Relaxed structures: amorphous Fe78P13Nb9

A learned potential made each cell by melting and quenching, and DFT then relaxed it at 0 K.

A cell of the glass, with its volume free (78 Fe, 9 Nb and 13 P atoms), relaxed in r2SCAN:
100
Lattice="10.7815 0 0 0 10.7815 0 0 0 10.7815" pbc="T T T"
Fe 3.452 9.751 0.145
P 0.392 5.754 0.235
Fe 7.533 7.755 0.181
Fe 4.389 5.497 0.35
Fe 0.358 9.522 0.43
Fe 1.834 2.343 0.649
P 3.846 3.305 0.571
Fe 6.788 5.436 0.585
Fe 9.884 7.577 0.67
Fe 8.534 10.351 0.848
Nb 2.096 7.518 0.921
Fe 9.103 5.119 1.019
Fe 5.822 9.706 1.094
Fe 2.169 4.752 1.162
Nb 8.581 2.452 1.356
Fe 6.054 3.113 1.375
Fe 0.077 1.018 1.709
Fe 4.217 1.287 1.743
Fe 0.163 3.94 2.098
Fe 5.823 6.96 2.161
Nb 2.214 10.291 2.33
Fe 6.698 0.801 2.358
Fe 8.334 6.793 2.375
P 3.607 6.274 2.482
Fe 4.109 8.55 2.532
Fe 4.225 4.066 2.73
Fe 0.15 6.441 2.703
Fe 10.371 9.036 2.675
Fe 6.799 4.691 2.925
Fe 8.973 0.394 3.138
Fe 1.817 2.565 3.072
Nb 7.401 8.996 3.132
P 10.041 2.469 3.528
Fe 4.917 10.512 3.5
Fe 2.093 5.022 3.759
Fe 5.427 2.276 3.948
Fe 9.103 4.868 3.855
P 3.215 1.161 4.049
Fe 7.747 2.523 3.966
Fe 0.593 0.41 4.112
Fe 2.399 7.54 4.055
Fe 7.034 6.608 4.435
Fe 4.713 5.614 4.533
Fe 9.329 7.356 4.513
Fe 7.079 0.089 4.922
P 0.602 8.569 4.93
Fe 0.676 3.504 5.037
Fe 9.399 9.686 4.974
Fe 2.707 9.9 5.022
Fe 3.428 3.348 5.131
Fe 6.814 4.346 5.329
Fe 0.325 5.953 5.331
Fe 9.525 1.227 5.426
Nb 4.969 8.737 5.357
Fe 4.565 0.782 5.88
Fe 9.19 3.575 5.918
Fe 7.54 8.476 5.943
Fe 1.823 1.582 6.041
P 5.442 2.803 6.297
P 4.006 6.69 6.432
Fe 2.38 5.122 6.457
Fe 8.635 5.98 6.541
Fe 0.546 10.382 6.505
Fe 7.477 1.748 6.578
Fe 6.24 6.463 6.736
Nb 2.054 7.986 6.998
Fe 10.005 8.117 7.049
Fe 4.685 4.639 7.289
Fe 6.218 10.297 7.298
Fe 8.748 10.305 7.277
Fe 0.725 3.755 7.493
Fe 10.26 1.579 7.618
Fe 3.425 2.604 7.594
P 0.405 6.103 7.602
Fe 7.054 4.029 7.689
Nb 3.271 10.526 7.763
Fe 5.015 8.266 8.059
P 9.171 3.641 8.202
Fe 7.675 7.905 8.267
Fe 5.652 1.703 8.35
Fe 1.549 1.659 8.739
Fe 0.751 9.873 8.757
Fe 3.766 6.23 8.868
Fe 6.363 5.987 9.094
Nb 8.225 1.372 9.166
Fe 9.149 6.147 9.278
Fe 2.563 4.041 9.369
Fe 0.625 7.492 9.4
P 2.794 8.316 9.36
Fe 9.367 9.049 9.526
P 5.054 10.409 9.501
Fe 5.205 3.784 9.583
Fe 7.131 9.832 9.647
Fe 3.786 1.554 9.922
Fe 7.64 3.71 10.026
Fe 10.392 0.853 10.197
Nb 10.598 3.445 10.171
Fe 5.127 7.76 10.525
P 1.82 0.34 10.598
Fe 6.286 1.251 10.768

A cell of the glass, with its volume free (78 Fe, 9 Nb and 13 P atoms), relaxed in r2SCAN:
100
Lattice="10.767 0 0 0 10.767 0 0 0 10.767" pbc="T T T"
P 6.066 6.248 0.043
Fe 3.782 6.453 0.062
Nb 7.872 4.404 0.204
Fe 8.684 1.406 0.275
Fe 2.718 0.456 0.501
Fe 0.383 1.148 0.552
P 4.625 9.994 0.596
P 3.859 4.226 0.824
Fe 1.941 2.98 0.893
Fe 10.742 8.165 1.02
Fe 10.001 5.781 1.076
Fe 4.561 1.977 1.225
Fe 6.589 0.318 1.342
Fe 5.348 7.983 1.287
Fe 1.803 5.578 1.438
Fe 9.997 3.231 1.555
Fe 8.475 9.664 1.611
Nb 2.61 8.252 1.705
Fe 6.942 6.289 2.203
Fe 7.629 2.473 2.311
Fe 5.871 4.056 2.29
P 8.893 7.449 2.255
Fe 4.297 5.895 2.423
Fe 0.802 10.107 2.365
Fe 9.547 0.801 2.521
Fe 4.914 10.084 2.778
Fe 0.94 2.017 2.899
Fe 3.045 3.584 2.942
Fe 2.949 0.757 2.976
Fe 0.217 7.032 3.15
Fe 6.912 8.665 3.124
Fe 0.586 4.469 3.247
Fe 8.678 4.829 3.15
Nb 5.334 1.772 3.706
Fe 9.631 9.22 3.708
Fe 7.409 0.267 3.753
Fe 4.829 7.704 3.902
P 3.07 9.367 3.932
Fe 2.49 6.437 3.954
Fe 9.373 2.457 4.137
Fe 8.513 7.164 4.408
Fe 6.421 5.922 4.483
Fe 4.553 4.435 4.552
Fe 0.654 0.56 4.74
Fe 7.217 3.576 4.79
Fe 1.11 8.613 4.864
Fe 2.969 2.143 4.985
P 9.219 0.193 5.24
P 2.152 4.561 5.162
Fe 0.668 2.99 5.332
Fe 0.041 5.957 5.269
Fe 5.181 10.02 5.273
Fe 7.55 9.193 5.531
P 9.393 4.002 5.779
P 5.24 2.756 5.944
P 4.369 6.19 5.868
Fe 3.359 8.138 5.874
Fe 7.151 1.27 6.049
Fe 2.645 10.457 6.013
Fe 9.895 8.448 6.158
Nb 8.374 6.059 6.563
Fe 5.941 7.763 6.661
Fe 1.992 6.308 6.771
Fe 9.733 1.885 6.908
Fe 5.913 4.824 6.887
Fe 0.403 10.336 6.954
Fe 4.227 1.059 7.14
Fe 1.569 1.714 7.123
Nb 3.301 3.822 7.28
Fe 8.786 10.357 7.425
P 10.681 6.9 7.612
Fe 6.389 10.277 7.557
Nb 0.289 4.41 7.714
Fe 4.202 9.401 7.728
Fe 1.827 8.554 7.791
Fe 8.021 3.82 7.893
Fe 7.913 8.22 8.013
Fe 5.79 2.583 8.137
Nb 4.09 6.625 8.305
Fe 7.847 1.51 8.626
Fe 2.471 0.151 8.708
Fe 6.891 6.1 8.692
Fe 10.119 8.764 8.878
Fe 10.337 0.689 8.997
Fe 9.352 5.905 9.265
Fe 1.306 2.472 9.355
Fe 5.819 8.456 9.412
Fe 5.14 0.358 9.523
Fe 9.627 2.992 9.528
Fe 3.736 2.353 9.614
Fe 5.227 4.429 9.583
Fe 2.596 4.619 9.673
Nb 1.267 6.886 9.812
Fe 7.706 10.189 9.789
Fe 3.379 8.794 9.939
Fe 1.191 9.6 10.302
P 0.38 4.495 10.361
Fe 6.432 2.311 10.493
Nb 8.127 7.653 10.675
P 9.816 10.043 10.742

A cell of the glass, with its volume free (78 Fe, 9 Nb and 13 P atoms), relaxed in r2SCAN:
100
Lattice="10.762 0 0 0 10.762 0 0 0 10.762" pbc="T T T"
Fe 4.982 5.247 0.038
Fe 9.559 1.347 0.099
Fe 7.095 0.754 0.448
Nb 4.747 2.707 0.666
Fe 3.025 6.389 0.721
Fe 4.299 0.311 0.858
Fe 7.735 2.964 0.851
Fe 3.732 8.779 0.86
Fe 9.039 9.721 0.894
Fe 1.952 1.508 1.016
Nb 0.828 8.162 0.957
Fe 0.06 5.619 1.144
P 0.258 0.025 1.318
P 8.641 5.083 1.748
Fe 5.674 7.383 1.831
Nb 10.248 3.007 1.994
Fe 6.252 4.571 1.998
Fe 6.893 9.681 1.984
Fe 8.764 7.515 2.05
Nb 2.25 3.844 2.251
Fe 6.169 1.504 2.637
P 1.653 6.201 2.598
Fe 8.596 1.023 2.66
Fe 4.237 5.581 2.746
Fe 2.161 9.98 2.724
Fe 3.465 1.324 2.887
Fe 3.18 7.801 2.934
Fe 10.118 9.666 3.036
P 4.603 3.272 3.185
Fe 4.689 9.826 3.275
Fe 7.908 3.578 3.377
Fe 0.813 1.14 3.512
Fe 7.276 6.111 3.673
Fe 0.724 7.877 3.739
Nb 10.163 5.474 3.851
P 6.814 8.376 3.9
P 0.835 3.344 4.219
Fe 7.087 10.601 4.271
Fe 4.957 7.263 4.464
Fe 9.057 8.159 4.567
Fe 4.991 1.202 4.811
Fe 9.575 2.651 4.751
Fe 2.477 5.882 4.801
Fe 9.409 0.209 4.895
Fe 2.919 2.902 4.869
Fe 2.803 0.26 5.085
Fe 7.25 2.11 5.074
Nb 5.548 4.504 5.102
P 0.768 9.85 5.057
Fe 2.884 8.555 5.316
Fe 8.165 4.494 5.742
Fe 5.396 9.378 5.672
Fe 0.541 1.429 6.048
Fe 0.744 4.577 6.096
P 9.115 6.467 6.099
Fe 0.275 7.709 6.082
Fe 6.762 7.063 6.246
P 4.262 6.324 6.345
Fe 7.856 9.47 6.303
Fe 4.851 2.498 6.794
Fe 3.265 4.383 6.761
Fe 6.509 0.651 6.881
Fe 8.798 1.305 6.939
Fe 4.202 0.074 7.138
Fe 2.568 2 7.131
Fe 10.129 9.993 7.116
Fe 9.723 3.45 7.336
Fe 2.038 6.706 7.266
Fe 6.968 3.204 7.409
Fe 4.206 8.147 7.605
Nb 1.888 9.915 7.559
Fe 10.437 5.823 7.887
Fe 5.665 5.306 8.013
Fe 8.82 8.079 8.019
Fe 8.109 5.445 8.075
Fe 6.224 9.327 8.214
Fe 1.553 3.905 8.384
Fe 0.396 7.995 8.647
Nb 0.169 1.488 8.719
P 6.843 7.178 8.699
Fe 4.312 3.412 8.856
Fe 3.467 5.788 8.916
Fe 8.236 10.523 8.923
Fe 5.64 1.128 9.16
Fe 8.149 2.133 9.156
Fe 3.998 9.916 9.311
Fe 2.962 1.463 9.44
Fe 2.566 7.964 9.533
P 6.537 3.729 9.677
Fe 10.382 9.88 9.696
Fe 1.137 5.878 9.821
Nb 9.519 4.235 9.975
Fe 5.055 7.529 9.998
Fe 9.511 7.021 10.189
P 2.822 4.128 10.466
Fe 7.561 8.418 10.467
Fe 1.942 10.197 10.481
Fe 0.824 3.217 10.607
P 5.823 9.737 10.59
Fe 7.292 5.887 10.691

A cell of the glass, with its volume free (78 Fe, 9 Nb and 13 P atoms), relaxed in r2SCAN:
100
Lattice="10.7591 0 0 0 10.7591 0 0 0 10.7591" pbc="T T T"
Fe 9.055 7.518 0.082
Fe 4.381 2.254 0.265
P 10.592 9.17 0.307
Fe 5.793 10.539 0.355
Fe 8.521 10.394 0.626
Fe 4.15 5.104 0.691
Fe 2.09 1.959 0.815
P 10.007 5.565 0.899
Fe 1.423 4.498 0.982
Fe 0.82 7.251 1.115
Fe 6.995 8.358 1.212
Fe 10.527 2.094 1.511
Nb 6.229 3.996 1.712
Fe 3.603 0.156 1.778
Fe 7.867 6.21 1.772
Fe 3.123 8.219 1.912
Fe 1.225 10.128 1.903
Fe 8.147 1.99 1.984
Fe 5.32 6.698 2.138
Fe 5.765 1.401 2.299
Fe 3.52 3.27 2.373
P 5.184 9.117 2.365
Fe 2.637 5.878 2.524
Fe 9.075 4.215 2.569
Nb 9.518 8.545 2.555
Fe 7.279 10.318 2.738
Fe 9.677 0.325 3.042
Fe 0.08 5.943 3.009
Fe 1.028 3.774 3.282
P 1.449 7.781 3.496
Nb 1.516 1.259 3.663
Fe 6.862 7.959 3.671
P 4.007 1.421 3.75
P 8.758 6.518 3.816
Fe 7.115 4.993 3.874
Fe 4.535 5.172 3.857
Fe 9.854 2.575 4.015
Fe 2.903 9.79 4.118
Fe 5.626 2.963 4.342
Fe 3.798 7.511 4.252
Fe 0.444 9.621 4.397
Fe 5.407 10.367 4.374
Nb 7.648 1.457 4.656
Fe 3.131 3.452 4.852
Fe 10.435 7.453 4.987
Fe 8.504 9.621 4.97
Fe 9.906 4.835 5.163
Nb 1.729 5.674 5.2
Fe 10.223 0.652 5.465
P 5.905 5.494 5.747
Fe 1.097 2.67 5.804
P 6.339 8.785 5.813
Fe 3.839 1.226 5.96
Fe 7.465 3.831 5.955
Nb 8.011 6.883 6.107
Fe 1.717 0.065 6.198
Fe 1.798 8.206 6.245
Fe 4.141 9.057 6.255
Fe 9.439 2.74 6.389
Fe 4.009 6.43 6.536
Fe 6.098 0.405 6.704
Fe 10.166 9.147 6.85
Nb 5.034 3.434 7.034
P 2.723 4.207 7.064
P 10.579 6.548 7.082
Fe 8.54 0.624 7.179
Fe 0.547 4.165 7.59
Fe 8.998 4.927 7.638
Fe 7.699 9.2 7.557
P 3.544 10.636 7.763
Fe 0.034 1.153 7.925
Fe 1.983 6.197 7.965
Fe 5.882 7.551 8.006
Fe 6.697 5.282 8.06
Fe 7.305 2.681 8.206
Nb 2.397 1.946 8.397
Fe 1.396 9.936 8.406
Fe 3.268 8.209 8.49
P 9.592 3.031 8.592
Fe 8.599 7.087 8.611
Fe 5.338 9.703 8.723
Fe 5.109 1.462 8.828
Fe 4.387 5.921 8.94
Fe 0.503 7.843 9.033
Fe 9.504 9.815 9.136
Fe 7.283 0.277 9.184
Fe 0.102 5.519 9.55
Fe 2.666 4.227 9.562
Fe 5.566 3.916 9.725
P 7.193 8.703 9.777
Fe 0.538 3.055 10.027
Fe 3.429 0.034 10.088
Fe 9.115 1.59 10.192
Nb 8.309 4.387 10.317
Fe 0.598 0.49 10.364
Fe 2.496 6.566 10.383
Fe 6.424 6.258 10.469
Fe 4.72 8.117 10.617
Fe 6.803 2.045 10.717
Fe 2.147 8.98 10.675
